Relaxed structures: amorphous C63Si37 at 2.116 g/cm³

A learned potential made each cell by melting and quenching, and DFT then relaxed it at 0 K.

A cell of the glass, at a fixed density (C63Si37), relaxed in r2SCAN+rVV10:
100
Lattice="11.2116 0 0 0 11.2116 0 0 0 11.2116" pbc="T T T"
C 0.086 11.21 0.1
C 2.933 0.704 0.221
Si 7.053 0.329 0.342
C 3.685 6.437 0.506
C 9.998 11.043 0.659
C 5.675 10.35 0.781
Si 1.657 10.848 1.029
Si 4.426 0.585 1.286
C 9.167 5.293 1.264
Si 6.792 7.365 1.386
C 10.04 8.293 1.363
C 2.063 8.985 1.427
C 8.294 4.389 1.565
Si 5.461 4.471 1.662
C 4.131 6.506 1.794
Si 6.432 1.901 1.911
C 7.299 3.632 2.099
Si 9.609 10.011 2.145
C 5.563 6.253 2.243
Si 8.993 7.004 2.155
Si 0.51 8.437 2.31
Si 5.772 9.152 2.262
Si 3.466 8.714 2.724
C 3.345 6.888 3.003
Si 0.959 0.093 3.22
C 0.811 6.919 3.334
C 11.041 9.882 3.35
C 2.059 6.237 3.386
Si 3.671 0.228 3.654
C 6.288 1.659 3.778
Si 3.928 4.17 3.838
Si 7.533 3.368 4.026
C 2.206 4.987 4.007
Si 4.828 6.279 3.995
C 10.917 6.365 4.003
C 9.617 7.099 4.094
C 6.576 9.155 4.112
Si 8.025 10.33 4.068
C 3.49 9.622 4.334
C 4.941 1.454 4.448
C 2.004 0.658 4.576
C 7.355 0.829 4.632
C 8.429 6.312 4.592
C 4.059 2.614 4.667
C 8.536 4.911 4.726
C 11.05 5.121 4.667
C 8.335 1.935 4.849
C 1.12 4.477 4.764
Si 10.122 9.147 4.812
C 9.896 4.404 5.079
Si 7.122 7.599 5.221
Si 5.049 9.175 5.249
C 5.271 7.26 5.539
Si 2.067 10.158 5.459
Si 2.635 2.179 5.654
C 1.288 3.391 5.657
C 10.118 3.219 5.809
Si 5.894 0.761 5.905
C 9.151 2.173 5.91
C 0.435 9.219 5.966
C 0.192 2.832 6.304
C 4.782 6.49 6.625
C 5.159 10.405 6.747
C 9.149 1.486 7.181
C 0.644 8.8 7.198
Si 3.372 10.885 7.248
C 0.328 1.805 7.359
Si 8.024 8.442 7.371
C 2.888 1.537 7.454
C 4.369 5.703 7.478
Si 6.378 2.284 7.558
C 7.939 1.378 7.828
C 10.335 1.301 7.909
C 1.507 1.459 8.054
Si 6.229 9.61 8.111
C 6.511 4.005 8.259
C 1.088 8.471 8.389
Si 4.76 4.53 8.811
C 7.531 4.64 8.797
Si 2.632 9.415 8.829
Si 3.873 2.165 9.032
C 7.861 0.877 9.111
C 5.575 1.556 9.116
C 10.278 0.724 9.206
C 1.464 0.99 9.42
C 8.397 5.433 9.379
Si 7.886 7.284 9.507
C 9.019 0.483 9.789
C 6.604 0.984 9.828
Si 0.589 7.319 9.82
C 0.228 0.547 10
C 3.599 8.769 10.098
C 2.678 1.219 10.176
Si 5.379 9.077 10.415
Si 9.773 5.646 10.623
Si 5.139 5.796 10.747
C 6.369 7.366 10.709
Si 9.806 8.033 10.729
C 8.853 0.066 11.123
Si 2.519 7.78 11.199

A cell of the glass, at a fixed density (C63Si37), relaxed in r2SCAN+rVV10:
100
Lattice="11.2116 0 0 0 11.2116 0 0 0 11.2116" pbc="T T T"
C 1.708 4.407 0.099
Si 0.434 2.099 0.161
C 6.975 3.9 0.331
Si 0.302 7.469 0.506
Si 9.009 2.003 0.592
C 1.696 0.885 0.812
C 9.767 6.863 0.888
C 3.21 8.675 0.933
Si 5.017 9.145 0.99
C 10.393 3.162 1.119
Si 8.34 8.187 1.064
C 4.691 2.255 1.155
Si 5.332 3.986 1.225
Si 3.653 6.818 1.194
Si 0.883 10.397 1.245
Si 7.638 5.26 1.328
C 9.514 5.565 1.337
C 6.856 6.962 1.309
C 5.558 7.372 1.291
C 10.55 4.496 1.486
Si 1.262 4.769 1.893
C 2.3 9.35 2.017
C 5.147 10.397 2.37
Si 7.793 0.658 2.49
C 2.289 6.31 2.547
Si 1.815 1.672 2.611
Si 1.234 7.876 2.575
C 10.814 10.556 2.632
C 5.916 0.287 2.653
Si 9.017 9.812 2.746
Si 4.622 1.656 2.921
C 1.976 3.524 3.115
Si 3.458 10.207 3.273
Si 10.999 0.979 3.564
C 3.068 0.819 3.72
C 8.284 2.048 3.732
Si 10.882 9.107 3.921
C 7.416 3.081 4.138
C 9.621 2.119 4.169
C 2.6 4.032 4.239
Si 5.589 3.265 4.258
Si 2.918 5.94 4.263
C 5.651 5.118 4.617
C 4.733 6.169 4.748
C 7.882 4.197 4.857
C 6.962 5.278 5.11
C 2.633 1.241 5.172
C 9.997 3.088 5.183
C 2.326 7.512 5.24
Si 3.828 8.738 5.233
C 5.125 7.37 5.405
C 9.146 4.199 5.45
Si 0.785 1.263 5.628
C 1.326 8.287 5.569
C 0.413 9.258 5.674
Si 3.173 3.016 5.772
C 5.02 2.687 5.928
C 7.32 6.374 5.928
C 11.199 2.98 5.966
C 6.363 7.423 6.128
C 9.475 5.247 6.365
Si 3.586 0.533 6.524
C 8.59 6.352 6.599
C 3.924 9.926 6.695
C 0.34 4.027 6.829
C 10.708 5.182 7.042
Si 0.441 10.63 7.021
C 6.717 8.46 7.066
C 8.96 7.416 7.483
Si 5.235 2.051 7.561
Si 2.063 4.12 7.577
C 8.005 8.486 7.633
Si 5.558 9.843 7.657
C 3.529 1.607 7.946
C 11.083 6.263 7.917
Si 2.512 9.819 8.012
C 6.897 11.172 7.953
C 10.245 7.365 8.161
C 6.566 1.182 8.53
Si 1.687 6.367 8.46
Si 8.348 10.074 8.544
C 10.321 10.491 8.537
C 1.82 8.23 8.744
C 2.754 1.904 9.131
C 2.06 3.081 9.191
Si 11.182 8.789 9.174
C 10.34 0.281 9.528
C 4.821 9.86 9.471
C 3.342 10.319 9.655
Si 6.477 1.367 10.404
C 10.248 1.099 10.499
C 1.44 3.377 10.484
Si 2.352 8.952 10.483
C 5.664 9.628 10.527
Si 3.125 0.764 10.603
Si 2.154 6.054 10.701
Si 7.489 9.979 10.705
C 0.513 9.211 10.965
C 7.515 2.707 11.074
C 4.747 1.496 11.187

A cell of the glass, at a fixed density (C63Si37), relaxed in r2SCAN+rVV10:
100
Lattice="11.2116 0 0 0 11.2116 0 0 0 11.2116" pbc="T T T"
C 4.085 0.808 0.058
C 5.789 5.576 0.06
C 1.644 3.448 0.278
Si 10.475 4.68 0.303
Si 2.7 5.073 0.361
C 2.375 2.231 0.579
Si 1.363 7.048 0.653
C 0.494 10.081 1.175
C 6.469 0.269 1.283
C 5.376 5.13 1.298
C 8.894 10.981 1.301
C 4.261 1.142 1.416
C 0.008 6.023 1.364
Si 7.711 7.345 1.805
C 1.761 10.048 1.834
C 3.06 1.914 1.874
C 3.96 4.998 1.851
C 7.725 0.124 2.02
Si 2.736 8.423 2.013
C 5.372 0.654 2.075
C 10.767 4.99 2.087
Si 10.445 10.855 2.266
Si 5.422 8.027 2.454
Si 6.698 5.325 2.59
Si 2.294 0.346 2.927
Si 3.311 3.482 2.908
C 7.658 0.186 3.412
Si 3.892 6.153 3.576
Si 0.189 1.234 3.696
Si 5.76 11.124 3.718
C 1.809 4.257 3.825
Si 11.102 4.3 3.809
C 5.734 6.329 3.82
C 2.822 7.796 3.787
C 5.853 9.186 3.917
Si 7.32 3.538 4.003
Si 7.585 8.341 4.069
C 3.549 10.994 4.138
C 10.455 2.651 4.201
C 10.249 10.925 4.176
C 8.75 0.14 4.428
C 2.398 5.324 4.415
Si 4.933 2.758 4.511
C 10.255 5.702 4.81
C 6.906 6.751 4.824
Si 3.397 9.274 4.839
Si 8.886 2.042 4.943
Si 1.665 6.901 5.077
Si 8.317 5.447 5.264
C 10.96 6.774 5.316
C 5.166 8.889 5.329
Si 4.42 0.717 5.521
Si 8.251 9.933 5.652
Si 6.069 3.897 6.065
Si 10.832 10.802 6.059
Si 5.755 7.243 6.208
C 2.211 9.353 6.208
Si 6.032 10.283 6.374
C 1.421 10.476 6.559
C 8.495 2.332 6.808
Si 10.28 7.689 6.822
C 9.666 9.513 6.885
C 5.523 5.435 7.029
C 7.298 2.952 7.091
C 10.629 1.166 7.238
C 8.402 5.469 7.153
Si 2.239 7.834 7.21
C 1.684 0.097 7.622
C 8.948 6.62 7.608
C 9.654 2.102 7.728
C 0.608 1.025 7.962
C 0.532 7.71 8.033
Si 7.453 4.275 8.331
Si 6.115 8.184 8.268
C 6.15 10.131 8.254
C 5.659 5.171 8.391
C 2.751 0.208 8.618
Si 9.115 9.582 8.768
C 9.894 2.83 9.001
Si 3.895 7.948 9.025
Si 8.185 7.422 9.123
Si 4.384 10.441 9.056
C 7.444 10.422 9.055
C 0.915 1.683 9.151
C 0.51 7.938 9.312
C 2.251 1.165 9.543
C 8.852 3.805 9.515
C 11.189 2.621 9.695
Si 4.571 5.788 9.875
C 7.521 10.774 10.393
C 9.949 9.984 10.482
C 5.025 0.062 10.559
C 8.907 4.64 10.638
C 0.603 8.269 10.594
C 2.856 1.384 10.8
C 0.437 3.502 10.757
Si 7.657 6.053 10.977
C 11.152 9.49 11.132
C 8.836 10.663 11.147
C 6.333 11.175 11.131

A cell of the glass, at a fixed density (C63Si37), relaxed in r2SCAN+rVV10:
100
Lattice="11.2116 0 0 0 11.2116 0 0 0 11.2116" pbc="T T T"
Si 2.873 3.562 0.049
C 1.364 2.371 0.144
C 0.105 2.709 0.251
C 10.026 3.054 0.348
C 1.588 8.213 0.29
C 8.557 5.978 0.371
C 10.723 9.492 0.363
C 6.926 2.333 0.557
C 8.998 0.138 0.742
Si 4.235 9.006 0.711
Si 6.439 0.527 1.023
Si 9.05 4.43 1.139
C 10.094 8.493 1.14
C 1.049 7.364 1.279
Si 3.957 5.034 1.432
Si 6.283 6.75 1.363
C 8.647 8.433 1.478
C 8.16 6.987 1.552
Si 3.369 10.927 1.574
C 8.034 10.863 1.567
C 10.9 7.444 1.689
C 7.84 9.474 1.921
Si 7.049 3.548 2.097
C 5.816 5.039 2.144
C 5.138 8.048 2.069
C 5.274 11.073 2.27
Si 2.26 6.479 2.352
C 10.29 6.593 2.749
C 8.862 6.484 2.795
Si 6.157 9.394 2.827
Si 3.91 7.651 3.403
Si 4.078 0.292 3.634
C 1.285 6.032 3.813
C 11.062 5.989 3.802
C 8.152 5.896 3.865
C 6.916 2.929 4.033
Si 6.232 5.439 3.967
C 6.918 1.709 4.554
C 4.617 6.386 4.657
C 6.04 9.073 4.812
C 8.929 5.263 4.865
C 10.349 5.317 4.853
C 2.028 5.62 4.932
Si 4.055 9.466 4.858
C 6.735 4.024 5.19
C 6.629 0.653 5.265
C 3.456 5.629 5.276
Si 4.765 0.955 5.744
C 11.138 4.629 5.848
Si 5.83 7.409 5.754
Si 7.188 10.194 5.795
C 8.174 4.504 5.914
C 1.313 4.85 5.901
C 3.622 4.818 6.476
Si 9.272 9.533 6.495
Si 5.303 3.89 6.611
C 9.066 3.528 6.749
C 10.542 3.67 6.724
Si 2.872 11.048 6.706
C 2.234 4.176 6.751
Si 0.494 9.989 6.895
Si 7.336 5.896 7.007
C 4.947 2.187 7.154
Si 3.776 9.012 7.379
C 0.279 2.818 7.471
C 1.777 3.061 7.463
C 5.193 7.779 7.498
C 8.515 2.57 7.622
C 7.486 9.903 7.645
Si 9.685 7.727 7.836
Si 0.757 7.859 7.913
Si 3.2 1.804 7.959
C 6.037 4.922 8.032
Si 6.637 1.995 8.145
Si 4.486 6.072 8.134
C 10.874 1.785 8.234
C 9.452 1.777 8.368
C 8.103 6.897 8.402
Si 6.821 8.337 8.391
Si 0.252 0.009 8.825
Si 7.272 11.195 9.01
Si 2.41 8.88 9.263
C 6.553 4.559 9.375
C 8.927 0.909 9.465
C 3.527 1.484 9.736
C 9.962 11.132 9.858
Si 7.557 6.01 10.044
C 6.192 8.379 10.14
C 1.486 10.385 10.116
Si 5.976 3.005 10.204
C 4.114 2.623 10.331
Si 4.051 6.38 10.589
C 6.233 10.789 10.566
C 6.052 7.03 10.684
C 5.635 9.535 10.746
Si 2.334 0.711 10.9
C 2.979 8.003 10.861
C 0.841 9.372 11.103
C 9.94 10.641 11.14
Si 8.699 1.794 11.166

A cell of the glass, at a fixed density (C63Si37), relaxed in r2SCAN+rVV10:
100
Lattice="11.2116 0 0 0 11.2116 0 0 0 11.2116" pbc="T T T"
Si 7.395 3.649 0.092
C 0.949 4.702 0.084
Si 8.629 5.624 0.236
C 3.718 6.385 0.463
C 4.136 3.534 0.662
C 10.054 0.764 0.751
Si 11.051 2.309 1.041
C 6.89 5.281 1.046
Si 0.975 8.121 1.111
Si 9.898 8.582 1.199
Si 2.045 10.246 1.213
Si 8.314 0.781 1.451
C 7.805 2.541 1.618
C 9.805 5.383 1.641
Si 10.983 10.566 1.593
C 4.487 3.083 1.873
Si 0.407 5.221 1.867
Si 3.23 6.773 2.249
C 7.031 10.811 2.328
C 1.357 6.78 2.403
Si 6.113 2.318 2.487
Si 9.15 3.777 2.499
C 8.761 8.058 2.58
Si 7.211 8.886 2.717
C 6.009 0.459 2.876
Si 6.672 5.082 2.914
Si 0.117 3.07 3.168
Si 9.291 6.389 3.169
C 5.759 7.837 3.297
Si 3.246 10.503 3.312
C 5.574 6.458 3.389
C 4.78 0.272 3.618
Si 4.179 3.883 3.573
C 8.27 4.969 3.727
C 4.176 5.808 3.654
Si 4.061 8.451 3.72
C 5.995 3.537 3.857
Si 0.049 10.721 3.945
Si 1.299 7.613 4.178
C 1.868 10.685 4.583
Si 10.471 1.542 4.945
C 10.194 6.22 4.865
C 1.08 9.42 5.013
C 6.625 3.111 5.129
Si 3.267 6.73 5.084
Si 2.892 2.845 5.223
C 8.426 4.714 5.154
Si 4.554 1.105 5.276
C 11.185 7.044 5.254
Si 1.476 1.015 5.645
C 6.078 1.994 5.719
C 7.736 3.674 5.774
C 9.469 5.371 5.778
C 0.058 7.676 6.544
C 0.637 9.017 6.457
C 6.65 1.402 6.831
C 3.204 5.97 6.847
C 4.638 0.083 6.897
C 8.306 3.102 6.95
Si 3.061 4.122 7.095
C 9.908 4.938 7.101
C 5.934 0.32 7.397
C 7.796 1.893 7.444
C 9.404 3.698 7.602
C 0.687 9.772 7.638
Si 1.924 11.189 7.701
C 10.916 7.093 7.757
C 3.76 10.647 7.791
C 2.936 6.682 7.948
C 10.731 5.673 7.964
C 6.528 10.8 8.441
C 8.448 1.145 8.458
C 10.948 9.362 8.703
C 9.949 3.035 8.751
C 7.884 11.08 8.814
C 4.328 9.98 8.913
C 10.756 7.93 8.953
C 5.768 9.775 9.039
C 9.565 1.727 9.081
C 2.689 7.309 9.052
C 11.153 5.085 9.206
Si 3.158 3.158 9.26
C 8.62 10.022 9.402
C 10.112 10.226 9.419
C 10.847 3.743 9.59
C 6.492 8.703 9.73
Si 1.882 0.941 9.79
C 7.924 8.829 9.75
Si 1.083 7.439 10.033
Si 10.627 0.624 10.099
C 3.53 9.696 10.132
C 0.666 5.681 10.249
Si 5.218 3.671 10.31
C 5.715 7.646 10.306
Si 9.236 7.673 10.329
Si 3.913 7.84 10.405
C 2.696 10.621 10.706
C 0.179 3.48 10.89
Si 2.907 4.706 11.11
Si 5.578 6.07 11.185

A cell of the glass, at a fixed density (C63Si37), relaxed in r2SCAN+rVV10:
100
Lattice="11.2116 0 0 0 11.2116 0 0 0 11.2116" pbc="T T T"
Si 2.16 6.987 0.119
Si 9.882 11.079 0.136
C 6.203 5.625 0.628
C 6.731 3.246 0.69
C 7.813 2.295 0.875
C 6.809 8.216 0.896
C 4.42 10.953 1.072
C 6.719 4.503 1.346
C 6.737 6.85 1.253
Si 2.665 0.025 1.41
C 10.038 0.491 1.932
C 1.931 6.926 1.961
C 6.937 9.118 2.034
Si 9.147 2.25 2.225
C 1.488 5.704 2.337
Si 5.699 10.541 2.419
C 7.384 4.982 2.53
C 7.365 6.409 2.456
C 10.914 11.14 2.768
C 1.165 4.709 3.086
C 2.051 7.862 3.091
C 7.636 8.649 3.173
Si 2.242 9.867 3.304
C 7.976 7.275 3.373
Si 10.976 3.509 3.493
C 8.008 4.375 3.631
C 0.497 10.662 3.709
C 8.148 2.905 3.836
C 8.864 5.251 4.421
C 8.792 6.685 4.424
C 2.135 7.309 4.363
C 0.559 2.242 4.624
Si 8.108 9.639 4.631
C 3.582 9.875 4.593
C 10.168 4.732 4.781
Si 1.57 5.57 4.814
C 7.844 2.117 4.915
Si 8.834 0.539 4.953
Si 5.201 10.721 4.953
Si 11.136 0.574 5.185
C 1.611 2.44 5.375
C 9.64 7.464 5.381
Si 3.242 8.29 5.449
C 11.019 5.471 5.548
C 9.543 8.832 5.528
C 5.149 1.015 5.94
C 4.659 4.799 5.94
C 4.791 6.117 5.875
C 4.868 7.395 5.857
C 6.731 9.724 5.885
C 2.573 2.59 6.242
C 10.525 6.661 6.348
Si 6.608 1.96 6.415
Si 2.883 4.415 6.373
Si 6.048 4.167 6.86
Si 6.158 8.28 6.866
Si 3.674 1.225 6.953
Si 8.017 10.763 6.972
C 0.344 11.181 6.964
C 2.41 8.47 7.093
Si 10.196 9.78 7.06
Si 2.14 10.456 7.239
Si 0.843 7.397 7.466
C 7.155 5.3 7.656
C 7.279 6.848 7.84
C 7.542 1.081 7.903
Si 9.216 6.626 7.981
C 2.46 4.843 8.136
Si 8.636 4.422 8.274
C 10.945 8.715 8.418
C 5.35 8.97 8.44
Si 9.05 2.111 8.507
C 1.454 5.73 8.487
Si 0.031 1.155 8.641
Si 3.509 8.648 8.702
C 3.904 1.801 8.805
C 2.483 10.126 9.089
C 6.878 0.656 9.266
Si 6.227 7.566 9.319
C 9.994 7.801 9.27
Si 3.292 3.556 9.376
Si 0.829 9.601 9.72
Si 6.014 10.198 9.765
Si 3.139 0.383 9.898
Si 5.4 1.543 9.942
C 4.793 6.668 10.143
C 3.611 7.352 10.148
Si 1.273 2.686 10.244
Si 0.73 5.462 10.242
C 10.968 7.181 10.275
Si 8.85 9.033 10.307
C 0.324 0.079 10.384
C 4.806 4.144 10.496
Si 8.218 1.307 10.587
C 0.749 8.016 10.728
C 6.997 8.683 10.675
C 4.767 11.189 10.837
C 5.668 3.092 10.905
C 5.196 5.47 10.875
C 1.628 0.831 11.038
